Relaxed crystal structures

Mn2Fe3Ge (P63/mmc), relaxed in r2SCAN:
{"group": "P6_3/mmc", "cell": {"a": 4.849, "c": 7.799}, "sites": [["Mn", "4f", "1/3", "2/3", 0.0623], ["Ge", "2a", 0, 0, 0], ["Fe", "6h", 0.8263, 0.6526, 0.25]]}

Mn2Fe3Ge (I41/amd), relaxed in r2SCAN:
{"group": "I4_1/amd", "origin": 2, "cell": {"a": 4.073, "c": 18.41}, "sites": [["Mn", "8e", 0, 0.25, 0.2063], ["Fe", "4a", 0, 0.75, 0.125], ["Fe", "8e", 0, 0.25, 0.0419], ["Ge", "4b", 0, 0.25, 0.375]]}

MnFeSi (Pnma), relaxed in r2SCAN:
{"group": "Pnma", "cell": {"a": 6.325, "b": 3.16, "c": 7.347}, "sites": [["Mn", "4c", 0.0483, 0.25, 0.664], ["Fe", "4c", 0.1291, 0.25, 0.0679], ["Si", "4c", 0.7523, 0.25, 0.1348]]}
